Relaxed surfaces of Cs3B11H2Si (C2/m)

Miller indices refer to the conventional cell with roughly a = 25.7 Å, b = 4.4 Å, c = 8.8 Å, beta = 99.8°. A slab's termination, or an adsorbate's site, needn't be the most stable one. Unless it was free, the lattice is the bulk crystal's, which may come from another functional.

A (31-1) slab (88 B, 24 Cs, 16 H and 8 Si atoms), relaxed in r2SCAN+rVV10 with the first 48 atoms held:
136
Lattice="9.7846 0 0 4.9012 13.5632 0 0 0 30.8221" pbc="T T F"
B 7.066 3.513 12.797
B 10.365 3.563 12.988
H 9.783 6.223 13.204
B 5.279 3.735 13.339
B 6.266 12.097 13.254
B 9.621 12.186 13.432
B 8.633 3.788 13.53
B 10.771 13.516 13.534
B 9.783 5.072 13.65
Cs 3.898 9.834 13.897
Cs 2.935 1.414 14.018
Cs 6.873 6.557 14.138
B 10.772 11.318 14.385
B 9.784 2.875 14.501
B 11.922 12.602 14.505
B 10.934 4.204 14.603
B 5.492 12.655 14.697
B 4.505 4.294 14.782
H 10.772 10.167 14.831
H 3.913 6.885 15.047
B 10.19 12.827 15.047
Si 9.784 0.954 15.245
B 9.202 4.403 15.156
B 13.489 12.878 15.239
B 2.717 4.494 15.332
B 3.913 5.74 15.49
Cs 7.86 10.552 15.744
Cs 6.848 2.12 15.843
Cs 10.737 7.251 15.941
B 4.9 12.064 16.195
Si 3.913 3.286 16.441
B 5.108 4.926 16.447
B 6.096 13.31 16.354
B 9.395 13.401 16.53
B 8.407 4.977 16.638
H 4.9 10.919 16.638
H 7.826 7.637 16.854
B 14.093 13.51 16.904
B 3.321 5.148 16.989
B 2.763 0.037 17.082
B 3.913 1.366 17.184
B 6.676 5.202 17.181
B 7.826 6.486 17.3
Cs 11.725 11.247 17.548
Cs 10.762 2.827 17.668
Cs 4.915 7.97 17.788
B 8.814 12.731 18.035
B 5.063 0.452 18.155
Cs 11.616 9.785 6.765
H 8.522 9.296 7.44
Cs 6.186 12.536 8.13
Cs 4.788 4.15 8.372
B 7.969 2.391 8.519
B 8.824 9.87 8.474
B 9.394 1.952 9.032
Si 8.014 0.505 9.229
B 10.041 10.451 9.317
B 13.32 10.662 9.309
B 2.631 2.182 9.47
H 2.049 4.808 9.576
B 0.987 2.312 9.845
B 7.042 2.285 9.761
Cs 5.899 8.575 9.792
B 8.373 10.575 9.798
B 11.567 10.841 9.879
B 12.748 12.165 9.914
Cs 9.718 13.5 9.93
B 2.036 3.681 10.045
Cs 8.864 5.065 10.307
B 12.754 9.941 10.755
B 2.055 1.44 10.919
B 4.114 11.244 10.898
B 3.157 2.796 11.026
B 7.538 11.23 11.081
B 6.351 2.837 11.153
H 12.77 8.8 11.199
H 5.863 5.46 11.361
B 12.193 11.471 11.447
B 1.389 2.97 11.502
B 5.666 11.487 11.6
Si 6.905 13.089 11.571
B 4.668 3.091 11.738
B 5.871 4.333 11.843
Cs 8.834 0.736 12.197
Cs 9.867 9.081 12.165
Cs 2.914 5.888 12.272
B 6.862 10.642 12.532
B 8.056 11.898 12.741
Si 5.857 1.856 12.82
B 11.356 12.004 12.888
H 6.843 9.49 12.955
B 7.844 4.275 18.16
B 8.419 0.515 18.34
B 8.983 5.61 18.262
B 2.537 5.68 18.463
H 8.812 11.588 18.485
B 3.343 0.664 18.673
B 7.263 5.781 18.786
H 11.753 8.286 18.771
B 6.638 0.732 18.891
Si 7.853 2.385 18.952
B 10.545 5.882 18.999
B 11.734 7.133 19.192
Cs 4.893 3.539 19.416
Cs 8.859 8.767 19.421
Cs 5.852 11.867 19.384
B 12.726 13.445 19.824
B 9.027 1.117 19.984
B 2.52 1.21 20.147
B 3.15 6.302 20.115
Si 1.934 4.69 20.166
H 12.737 12.292 20.242
B 6.453 6.352 20.269
H 5.901 9.051 20.402
B 0.802 1.33 20.629
B 7.283 1.321 20.586
B 1.972 2.768 20.733
B 11.123 6.543 20.684
B 4.723 6.561 20.766
B 5.921 7.913 20.785
Cs 9.92 12.602 21.407
B 2.008 0.348 21.56
B 3.196 1.747 21.721
B 7.183 6.979 21.745
B 6.331 1.958 21.816
B 5.899 5.517 21.763
B 1.594 1.84 22.009
H 6.927 12.791 21.979
B 5.6 7.056 22.127
B 10.309 7.106 22.074
B 8.759 7.155 22.063
Cs 12.773 9.132 22.085
B 4.742 2.084 22.207
Si 5.767 3.671 22.523
Cs 9.135 3.946 22.56
H 10.919 7.281 23.114

A (110) slab (66 B, 18 Cs, 12 H and 6 Si atoms), relaxed in r2SCAN+rVV10 with the first 34 atoms held:
102
Lattice="8.7512 0 0 -2.1769 12.8359 0 0 0 28.8761" pbc="T T F"
Cs 2.199 11.717 12.503
Cs 6.574 11.717 12.503
B 0.011 9.194 12.944
B 4.387 9.223 12.973
Cs 0.028 3.564 13.313
Cs 4.348 3.56 13.312
B 2.188 1.071 13.784
B 6.564 1.108 13.766
H 4.387 6.635 13.844
H 0.01 6.683 13.852
B 0.011 7.892 14.062
B 4.387 7.851 14.054
B -1.326 8.98 14.25
B 1.348 8.98 14.25
B 3.101 8.988 14.251
B 5.673 8.988 14.251
B 4.387 10.173 14.456
Si 0.011 10.485 14.51
Si 4.387 12.202 14.807
B 0.011 12.514 14.861
B 0.902 0.863 15.066
B 3.474 0.863 15.066
B 5.226 0.871 15.068
B 7.9 0.871 15.068
B 2.188 2.001 15.263
B 6.563 1.959 15.256
H 2.187 3.217 15.474
H 6.564 3.169 15.465
B 4.387 8.78 15.534
B 0.011 8.743 15.552
Cs 2.226 6.291 16.005
Cs 6.547 6.287 16.005
B 2.188 0.628 16.344
B 6.564 0.657 16.374
Cs -2.129 12.556 7.748
Cs 2.152 12.551 7.748
Cs 4.346 4.046 8.643
Cs 0.03 4.059 8.65
B 0.011 9.947 8.728
B 4.387 9.894 8.963
B 6.564 1.823 9.397
B 2.188 1.776 9.51
H 0.011 7.407 9.53
H 4.387 7.303 9.589
B 0.011 8.606 9.733
B 4.387 8.491 9.794
B -1.316 9.715 9.966
B 1.338 9.715 9.966
B 3.059 9.706 9.991
B 5.714 9.706 9.991
B 4.387 10.976 10.205
Si 0.011 11.264 10.194
Si 6.563 0.125 10.437
B 2.188 0.406 10.567
B 0.9 1.59 10.764
B 3.475 1.59 10.765
B 5.223 1.593 10.767
B 7.904 1.594 10.767
B 6.563 2.683 10.882
B 2.188 2.738 10.951
H 6.562 3.901 11.071
H 2.188 3.961 11.125
B 0.01 9.501 11.22
B 4.387 9.53 11.194
Cs 2.18 6.989 11.663
Cs 6.593 6.983 11.661
B 2.188 1.368 12.039
B 6.564 1.39 12.043
Cs 2.188 10.95 16.814
Cs 6.585 10.95 16.814
B 0.011 8.477 17.29
B 4.387 8.478 17.27
Cs 4.366 2.944 17.591
Cs 0.01 2.955 17.596
B 2.188 0.339 18.108
B 6.563 0.348 18.129
H 4.388 5.88 18.133
H 0.011 5.939 18.168
B 4.387 7.085 18.325
B 0.011 7.139 18.395
B -1.324 8.257 18.516
B 1.346 8.257 18.516
B 3.088 8.252 18.513
B 5.685 8.253 18.513
B 4.387 9.44 18.733
Si 0.011 9.734 18.965
B 0.011 11.734 19.12
Si 4.387 11.384 19.154
B 0.864 0.199 19.297
B 3.511 0.199 19.297
B 5.211 0.203 19.32
B 7.916 0.203 19.32
B 2.188 1.426 19.474
B 6.563 1.376 19.501
H 2.189 2.611 19.664
H 6.562 2.558 19.706
B 4.387 8.069 19.709
B 0.01 7.998 19.845
B 2.187 0.026 20.282
B 6.564 0.006 20.364
Cs 2.238 6.419 21.197
Cs 6.534 6.405 21.185

A (110) slab (66 B, 18 Cs, 12 H and 6 Si atoms), relaxed in r2SCAN+rVV10 with the first 34 atoms held:
102
Lattice="8.7512 0 0 -2.1769 12.8359 0 0 0 28.8761" pbc="T T F"
Cs 2.199 11.717 12.503
Cs 6.574 11.717 12.503
B 0.011 9.194 12.944
B 4.387 9.223 12.973
Cs 0.028 3.564 13.313
Cs 4.348 3.56 13.312
B 2.188 1.071 13.784
B 6.564 1.108 13.766
H 4.387 6.635 13.844
H 0.01 6.683 13.852
B 0.011 7.892 14.062
B 4.387 7.851 14.054
B -1.326 8.98 14.25
B 1.348 8.98 14.25
B 3.101 8.988 14.251
B 5.673 8.988 14.251
B 4.387 10.173 14.456
Si 0.011 10.485 14.51
Si 4.387 12.202 14.807
B 0.011 12.514 14.861
B 0.902 0.863 15.066
B 3.474 0.863 15.066
B 5.226 0.871 15.068
B 7.9 0.871 15.068
B 2.188 2.001 15.263
B 6.563 1.959 15.256
H 2.187 3.217 15.474
H 6.564 3.169 15.465
B 4.387 8.78 15.534
B 0.011 8.743 15.552
Cs 2.226 6.291 16.005
Cs 6.547 6.287 16.005
B 2.188 0.628 16.344
B 6.564 0.657 16.374
Cs 2.157 12.537 7.749
Cs 6.616 12.54 7.748
Cs 0.028 4.068 8.659
Cs 4.347 4.052 8.65
B 0.011 9.943 8.73
B 4.387 9.889 8.957
B 6.564 1.816 9.398
B 2.187 1.775 9.513
H 0.012 7.403 9.533
H 4.386 7.299 9.593
B 0.011 8.602 9.736
B 4.386 8.489 9.796
B -1.317 9.711 9.966
B 1.339 9.711 9.966
B 3.061 9.703 9.99
B 5.713 9.702 9.99
B 4.387 10.97 10.202
Si 0.011 11.26 10.194
Si 6.564 0.119 10.438
B 2.187 0.403 10.563
B 0.899 1.589 10.761
B 3.476 1.588 10.761
B 5.223 1.59 10.761
B 7.904 1.591 10.761
B 2.188 2.738 10.948
B 6.563 2.681 10.879
H 6.562 3.899 11.062
H 2.188 3.96 11.121
B 0.011 9.498 11.221
B 4.387 9.527 11.194
Cs 2.182 6.987 11.67
Cs 6.591 6.98 11.667
B 2.188 1.367 12.035
B 6.563 1.39 12.041
Cs 2.195 10.965 16.798
Cs 6.579 10.962 16.817
B 0.01 8.47 17.282
B 4.388 8.479 17.285
Cs -0.031 2.932 17.659
Cs 4.401 2.918 17.661
B 2.185 0.331 18.12
B 6.564 0.343 18.108
H 4.406 5.872 18.11
H 0.013 5.94 18.175
B 4.407 7.069 18.312
B 0.016 7.137 18.397
B 1.357 8.238 18.526
B 3.093 8.239 18.521
B -1.316 8.263 18.518
B 5.7 8.257 18.508
B 4.385 9.461 18.73
Si 0.065 9.738 18.904
Si 4.34 11.407 19.139
B 0.023 11.719 19.114
B 7.891 0.146 19.331
B 0.85 0.159 19.308
B 3.515 0.177 19.314
B 5.224 0.168 19.346
B 2.177 1.401 19.494
B 6.562 1.289 19.555
H 2.169 2.585 19.697
B 4.409 8.06 19.661
H 6.571 2.473 19.766
B -0.04 8.017 19.832
B 0.009 12.835 20.296
B 4.39 12.774 20.503
Cs 2.207 6.133 21.019
Cs 6.495 9.935 21.572

A (31-3) slab (110 B, 30 Cs, 20 H and 10 Si atoms), relaxed in r2SCAN+rVV10 with the first 62 atoms held:
170
Lattice="14.4155 0 0 7.3009 13.9883 0 0 0 28.2192" pbc="T T F"
Cs 11.808 10.97 11.892
Si 15.314 2.271 12.118
Cs 13.239 6.793 12.051
B 7.822 8.368 12.124
B 16.441 7.723 12.194
B 4.34 1.694 12.366
B 13.005 3.475 12.495
H 10.46 8.233 12.518
B 18.822 12.197 12.478
Cs 7.637 13.13 12.594
B 3.566 0.074 12.71
H 11.928 4.038 12.67
B 9.383 8.795 12.693
B 18.048 10.577 12.822
B 5.947 4.548 12.995
B 14.566 3.903 13.065
Cs 9.149 5.478 13.138
Si 7.074 10 13.07
Cs 10.58 1.301 13.297
B 5.149 2.94 13.342
B 13.772 2.239 13.438
B 19.683 10.943 13.365
B 16.169 6.769 13.638
B 9.027 10.223 13.576
H 7.849 2.751 13.711
B 17.615 12.023 13.703
Cs 4.983 7.669 13.795
B 6.766 3.316 13.888
H 16.532 12.588 13.88
B 15.354 5.115 14.015
B 8.212 8.57 13.953
B 4.698 4.395 14.226
B 19.232 12.398 14.249
B 10.609 13.1 14.153
Cs 6.5 0.049 14.294
Si 2.891 5.338 14.521
Cs 15.233 9.861 14.453
B 9.815 11.436 14.526
B 18.434 10.791 14.596
B 6.333 4.762 14.769
B 13.514 1.277 14.881
B 14.998 6.543 14.898
H 12.453 11.301 14.921
Cs 2.329 2.209 14.997
B 5.559 3.141 15.113
H 13.921 7.106 15.073
B 11.376 11.863 15.096
B 20.041 13.645 15.225
B 7.941 7.616 15.397
B 16.56 6.97 15.467
Cs 11.142 8.546 15.54
Si 9.068 13.068 15.473
Cs 12.573 4.369 15.699
B 7.143 6.008 15.745
B 14.375 0.023 15.767
B 15.765 5.306 15.841
B 18.162 9.836 16.041
B 11.02 13.291 15.979
B 12.307 1.102 16.105
H 9.842 5.819 16.114
Cs 6.976 10.737 16.198
H 11.224 1.667 16.282
Cs 17.89 7.352 7.387
H 13.454 5.57 7.618
Cs 12.104 13.838 7.879
Cs 15.199 1.621 8.249
Si 3.178 4.008 8.282
B 9.252 12.456 8.31
B 14.308 5.328 8.442
B 15.876 4.921 8.58
B 8.621 11.039 8.643
B 17.752 11.69 8.794
B 12.077 0.553 8.942
H 11.259 10.76 8.936
B 4.978 4.037 9.032
Cs 11.534 3.669 9.119
B 17.155 10.304 9.074
B 10.19 11.294 9.137
Cs 9.681 7.987 9.151
B 18.575 12.99 9.269
B 4.161 2.684 9.397
B 6.626 6.839 9.471
B 7.998 12.352 9.48
B 15.478 6.154 9.643
Cs 5.792 9.913 9.597
B 5.892 5.26 9.714
Si 20.608 13.208 9.69
B 14.546 4.728 9.939
B 16.816 9.108 10.096
B 9.636 12.667 10.079
B 10.954 0.447 10.19
H 8.541 5.143 10.179
H 9.898 1.009 10.389
B 7.453 5.664 10.361
B 8.922 11.089 10.391
B 16.1 7.489 10.451
B 3.896 1.52 10.616
Cs 7.167 2.372 10.624
B 12.558 0.819 10.72
Si 5.065 6.909 10.675
B 17.724 7.874 10.992
B 10.431 13.92 10.961
Cs 15.705 12.284 11.053
B 19.087 13.184 11.074
B 7.05 7.138 11.198
H 13.121 13.693 11.233
B 14.191 3.73 11.264
B 15.62 8.942 11.323
B 4.758 0.271 11.459
Cs 2.992 4.604 11.485
H 14.54 9.492 11.478
B 13.358 2.045 11.613
B 6.25 5.502 11.561
B 17.254 9.352 11.85
B 8.617 10.037 11.759
B 2.681 1.344 11.863
B 8.772 6.394 16.275
B 17.318 8.151 16.419
B 10.199 11.645 16.359
B 5.295 2.18 16.534
B 13.932 1.476 16.63
Cs 8.601 3.034 16.587
B 6.667 7.461 16.622
B 4.511 0.528 16.877
Si 4.86 8.388 16.928
B 20.477 13.891 17.008
Cs 17.251 12.912 17.072
H 7.156 0.35 17.217
B 8.287 7.812 17.183
B 16.937 9.618 17.218
B 15.492 4.313 17.265
B 6.095 0.913 17.413
H 15.867 10.179 17.382
B 14.731 2.708 17.542
B 7.544 6.189 17.467
Cs 4.43 5.252 17.58
B 9.848 10.624 17.737
Si 3.763 2.119 17.925
B 18.483 9.962 17.931
Cs 14.304 7.579 18.008
B 1.983 3.048 18.122
B 9.06 9.075 18.079
B 17.663 8.416 18.229
B 5.77 2.363 18.275
B 14.2 4.147 18.424
Cs 13.069 11.701 18.423
B 20.273 12.965 18.409
H 11.744 8.792 18.543
H 13.126 4.688 18.596
B 4.985 0.766 18.694
B 10.678 9.35 18.673
B 7.49 5.25 18.795
B 19.286 11.074 18.875
B 15.843 4.567 19.032
B 8.522 10.499 19.034
B 15.146 3.041 19.222
B 6.649 3.368 19.209
Si 6.733 11.418 19.196
B 17.148 7.301 19.274
B 10.117 10.681 19.486
Cs 12.045 1.805 19.584
B 16.524 5.929 19.557
B 19.272 12.529 19.646
Cs 9.114 13.864 19.578
Cs 10.358 6.263 19.829
B 9.43 9.282 19.84
B 7.551 4.334 20.042
Cs 6.147 8.05 20.317
H 18.589 13.048 20.506
H 7.98 4.317 21.161

A (31-3) slab (110 B, 30 Cs, 20 H and 10 Si atoms), relaxed in r2SCAN+rVV10 with the first 62 atoms held:
170
Lattice="14.4155 0 0 7.3009 13.9883 0 0 0 28.2192" pbc="T T F"
Cs 11.808 10.97 11.892
Si 15.314 2.271 12.118
Cs 13.239 6.793 12.051
B 7.822 8.368 12.124
B 16.441 7.723 12.194
B 4.34 1.694 12.366
B 13.005 3.475 12.495
H 10.46 8.233 12.518
B 18.822 12.197 12.478
Cs 7.637 13.13 12.594
B 3.566 0.074 12.71
H 11.928 4.038 12.67
B 9.383 8.795 12.693
B 18.048 10.577 12.822
B 5.947 4.548 12.995
B 14.566 3.903 13.065
Cs 9.149 5.478 13.138
Si 7.074 10 13.07
Cs 10.58 1.301 13.297
B 5.149 2.94 13.342
B 13.772 2.239 13.438
B 19.683 10.943 13.365
B 16.169 6.769 13.638
B 9.027 10.223 13.576
H 7.849 2.751 13.711
B 17.615 12.023 13.703
Cs 4.983 7.669 13.795
B 6.766 3.316 13.888
H 16.532 12.588 13.88
B 15.354 5.115 14.015
B 8.212 8.57 13.953
B 4.698 4.395 14.226
B 19.232 12.398 14.249
B 10.609 13.1 14.153
Cs 6.5 0.049 14.294
Si 2.891 5.338 14.521
Cs 15.233 9.861 14.453
B 9.815 11.436 14.526
B 18.434 10.791 14.596
B 6.333 4.762 14.769
B 13.514 1.277 14.881
B 14.998 6.543 14.898
H 12.453 11.301 14.921
Cs 2.329 2.209 14.997
B 5.559 3.141 15.113
H 13.921 7.106 15.073
B 11.376 11.863 15.096
B 20.041 13.645 15.225
B 7.941 7.616 15.397
B 16.56 6.97 15.467
Cs 11.142 8.546 15.54
Si 9.068 13.068 15.473
Cs 12.573 4.369 15.699
B 7.143 6.008 15.745
B 14.375 0.023 15.767
B 15.765 5.306 15.841
B 18.162 9.836 16.041
B 11.02 13.291 15.979
B 12.307 1.102 16.105
H 9.842 5.819 16.114
Cs 6.976 10.737 16.198
H 11.224 1.667 16.282
Cs 17.939 7.358 7.386
H 13.451 5.605 7.637
Cs 12.108 13.834 7.881
Cs 15.191 1.608 8.217
Si 3.172 4.006 8.285
B 9.253 12.459 8.308
B 14.308 5.355 8.455
B 15.87 4.912 8.592
B 8.618 11.045 8.646
B 17.752 11.694 8.784
B 12.074 0.565 8.938
H 11.256 10.759 8.935
B 4.974 4.039 9.037
Cs 11.521 3.679 9.127
Cs 9.669 7.983 9.141
B 17.158 10.304 9.064
B 10.188 11.295 9.135
B 18.575 12.994 9.263
B 4.16 2.683 9.4
B 6.623 6.844 9.454
B 7.995 12.359 9.478
B 15.471 6.166 9.638
B 5.886 5.261 9.722
Cs 5.789 9.937 9.678
Si 20.603 13.21 9.686
B 14.553 4.722 9.94
B 16.818 9.112 10.095
B 9.634 12.668 10.077
B 10.952 0.443 10.19
H 8.533 5.143 10.178
H 9.895 1.006 10.388
B 7.447 5.67 10.356
B 8.921 11.091 10.392
B 16.098 7.492 10.451
B 3.894 1.519 10.616
Cs 7.168 2.376 10.624
B 12.555 0.825 10.712
Si 5.069 6.912 10.67
B 17.723 7.875 10.991
Cs 15.708 12.284 11.046
B 10.431 13.92 10.96
B 19.084 13.181 11.072
B 7.047 7.139 11.195
H 13.121 13.692 11.232
B 14.193 3.729 11.264
B 15.62 8.945 11.321
B 4.758 0.271 11.459
Cs 2.995 4.607 11.487
H 14.54 9.495 11.479
B 13.357 2.047 11.609
B 6.243 5.5 11.561
B 8.618 10.038 11.76
B 2.68 1.343 11.863
B 17.255 9.352 11.851
B 8.771 6.392 16.276
B 17.322 8.155 16.41
B 10.199 11.645 16.358
B 5.293 2.177 16.532
B 13.93 1.476 16.631
Cs 8.601 3.037 16.587
B 6.667 7.46 16.623
B 4.51 0.53 16.877
Si 4.86 8.384 16.927
B 20.475 13.89 17.006
Cs 17.25 12.912 17.072
H 7.157 0.351 17.216
B 8.288 7.812 17.181
B 16.936 9.611 17.223
B 15.486 4.306 17.258
B 6.098 0.916 17.413
H 15.865 10.172 17.388
B 14.73 2.707 17.542
B 7.543 6.187 17.468
Cs 4.43 5.255 17.579
B 9.849 10.624 17.736
Si 3.764 2.124 17.925
B 18.484 9.969 17.918
Cs 14.321 7.57 18.021
B 1.984 3.054 18.124
B 9.062 9.075 18.077
B 17.671 8.413 18.228
B 5.772 2.367 18.275
B 14.206 4.153 18.432
Cs 13.071 11.702 18.419
B 20.273 12.962 18.405
H 11.748 8.796 18.54
H 13.13 4.691 18.603
B 4.985 0.77 18.687
B 10.681 9.353 18.671
B 7.485 5.245 18.796
B 19.29 11.075 18.864
B 15.846 4.559 19.028
B 8.525 10.5 19.033
B 15.141 3.03 19.222
B 6.652 3.38 19.204
Si 6.735 11.417 19.197
B 17.162 7.295 19.274
B 10.122 10.686 19.486
Cs 12.051 1.804 19.589
B 16.533 5.921 19.553
B 19.275 12.526 19.644
Cs 9.113 13.861 19.581
Cs 10.354 6.259 19.815
B 9.435 9.285 19.837
B 7.551 4.338 20.049
Cs 6.157 8.048 20.324
H 18.591 13.042 20.504
H 7.979 4.321 21.169

A (310) slab (66 B, 18 Cs, 12 H and 6 Si atoms), relaxed in r2SCAN+rVV10 with the first 44 atoms held:
102
Lattice="8.7512 0 0 -2.1769 14.2502 0 0 0 28.7185" pbc="T T F"
B 0.011 2.64 12.075
B 4.387 2.658 12.111
H -2.166 14.221 12.18
H 2.21 14.178 12.158
Cs 2.199 5.177 12.417
Cs 6.574 5.177 12.417
B 4.387 1.023 12.726
B 0.011 1.06 12.746
B 0.011 7.696 12.723
H 0.01 10.427 12.676
H 4.387 10.384 12.654
B 4.387 7.715 12.759
B 1.348 2.04 13.254
B 3.101 2.047 13.258
B 5.673 2.047 13.258
B 7.425 2.04 13.254
B 4.387 3.115 13.812
Si 0.011 3.395 13.958
Cs 0.049 13.196 14.114
Cs 4.37 13.193 14.112
B 0.011 6.877 14.301
B 4.387 6.918 14.295
B 0.011 1.42 14.423
B 4.387 1.461 14.418
Cs 2.171 9.392 14.605
Cs 6.602 9.395 14.606
Si 4.387 4.943 14.761
B 0.011 5.223 14.907
B 1.297 6.291 15.461
B 3.049 6.298 15.464
B 5.724 6.298 15.464
B 7.476 6.291 15.461
B 0.011 0.623 15.959
B 4.387 0.642 15.996
B 0.011 7.315 15.992
B 4.387 7.278 15.973
H 2.21 12.161 16.042
H 6.585 12.205 16.065
Cs 2.199 3.161 16.301
Cs 6.574 3.161 16.301
H 4.387 8.367 16.538
B 0.011 5.68 16.607
B 4.387 5.698 16.644
H 0.01 8.411 16.561
Cs 2.15 7.419 8.148
Cs 6.622 7.418 8.148
H 4.387 1.855 8.315
H 0.011 1.984 8.28
B 0.011 4.64 8.302
B 4.387 4.501 8.523
B 0.011 3.056 8.84
B 4.387 2.918 8.869
B 1.336 4.045 9.4
B 3.054 4.027 9.423
B 5.719 4.027 9.423
B 7.437 4.045 9.4
B 4.386 5.184 10.013
Si 0.011 5.454 10.091
Cs 2.174 0.929 10.176
Cs 6.599 0.925 10.175
Cs 2.165 11.219 10.33
Cs 6.609 11.215 10.333
B 0.01 8.86 10.45
B 4.387 8.94 10.378
B 0.011 3.462 10.528
B 4.387 3.502 10.509
Si 4.386 7.001 10.842
B 0.011 7.229 11.027
B 1.298 8.294 11.583
B 3.046 8.3 11.591
B 5.727 8.3 11.592
B 7.475 8.294 11.584
B 0.011 9.329 12.116
B 4.387 9.297 12.061
B 2.21 13.242 16.564
B 6.585 13.276 16.633
B 1.349 0.041 17.115
B 7.424 0.041 17.115
B 3.079 0.058 17.104
B 5.695 0.058 17.104
B 4.387 1.181 17.661
Si 0.011 1.392 17.836
B 2.21 13.815 18.117
B 0.011 4.852 18.212
B 4.387 4.898 18.192
B 6.585 13.72 18.258
Si 4.387 2.917 18.615
Cs 2.221 7.524 18.554
Cs 6.552 7.53 18.557
B 0.011 3.175 18.699
B 1.346 4.331 19.296
B 3.059 4.31 19.32
B 5.715 4.31 19.32
B 7.428 4.331 19.296
B 0.011 5.442 19.847
B 4.387 5.292 19.883
B 0.011 3.857 20.187
B 4.387 3.7 20.408
H 0.011 6.501 20.403
Cs 2.232 0.854 20.499
Cs 6.54 0.854 20.5
H 4.386 6.353 20.455

A (11-1) slab (66 B, 18 Cs, 12 H and 6 Si atoms), relaxed in r2SCAN+rVV10 with the first 37 atoms held:
102
Lattice="9.7846 0 0 -2.9258 12.6861 0 0 0 28.0662" pbc="T T F"
B 6.858 9.573 11.976
B 1.149 2.807 12.093
H 6.857 8.35 12.071
B 4.505 2.842 12.289
Cs 6.873 5.194 12.324
B -1.731 10.721 12.487
Cs 6.848 0.455 12.68
B -0.582 2.839 12.679
B 1.568 10.758 12.682
B 2.717 2.876 12.874
Cs 3.898 8.402 13.036
B 6.266 10.754 13.071
H 3.913 5.247 13.289
B -0.163 10.789 13.268
B 3.913 4.023 13.384
Si 3.913 1.4 13.588
B 0.987 12.033 13.748
B 0.987 9.683 13.931
H 0.987 8.453 14.027
B 5.108 2.969 14.066
B 8.407 2.962 14.264
Cs 0.952 5.341 14.251
B 2.137 10.878 14.415
Cs 0.977 0.607 14.631
B 3.321 3.026 14.649
B 5.492 10.874 14.614
B 6.676 3.021 14.848
Cs -1.924 8.559 15.012
B 0.406 10.938 14.999
H 7.826 5.447 15.236
B 3.705 10.931 15.197
B 7.826 4.217 15.332
B 7.826 1.867 15.515
Si 4.9 12.5 15.675
B 4.9 9.877 15.879
B 8.976 3.111 15.995
H 4.9 8.653 15.974
Cs -0.826 4.528 7.967
Cs 9.112 0.137 8.248
B 6.461 2.588 8.437
Cs 5.902 8.387 8.632
B 3.122 2.75 8.683
B 4.721 2.701 8.981
B 3.463 10.46 8.952
B 0.205 10.304 9.055
B 1.668 2.729 9.181
H 6.015 5.011 9.446
B 1.801 10.442 9.393
B 5.969 3.792 9.508
B -1.266 10.297 9.482
Si 5.903 1.094 9.584
B 2.951 11.782 9.853
B 2.973 9.337 10.092
B 7.087 2.657 10.209
H 3.006 8.133 10.191
B 0.569 2.699 10.393
Cs 3.015 5.272 10.458
Cs 2.919 0.273 10.593
B 4.122 10.591 10.565
B 5.345 2.733 10.748
B -2.322 10.533 10.704
B 8.633 2.707 10.949
B 2.408 10.647 11.104
Cs 0.068 8.088 11.249
H -0.026 5.147 11.342
B 5.666 10.632 11.298
B -0.023 3.93 11.455
B -0.003 1.554 11.62
Si 6.862 12.204 11.744
B 2.517 3.117 16.19
Cs 4.907 5.52 16.317
B 6.084 11.019 16.38
Cs 4.849 0.719 16.499
B 7.252 3.116 16.562
B -0.421 11.063 16.579
B 0.753 3.161 16.741
B 4.333 11.089 16.981
Cs 1.964 8.704 17.138
B -2.16 11.086 17.11
H 1.921 5.551 17.162
B 1.925 4.335 17.272
Si 1.906 1.679 17.541
B -1.028 12.366 17.597
B -1.004 9.937 17.78
B 3.123 3.258 17.914
H -1.02 8.721 17.886
B 6.423 3.121 18.019
B 0.118 11.198 18.292
B 3.542 11.332 18.446
B 1.394 3.324 18.511
B 4.633 3.173 18.602
Cs -0.99 5.365 18.7
B -1.53 11.216 18.732
B 1.582 11.344 19.061
B 5.755 2.097 19.263
Cs 5.847 9.194 19.399
Si 5.668 0.166 19.486
Cs 9.045 0.975 19.51
B 5.949 3.762 19.468
B 2.91 10.757 19.859
H 6.22 4.632 20.262
H 3.143 9.929 20.71
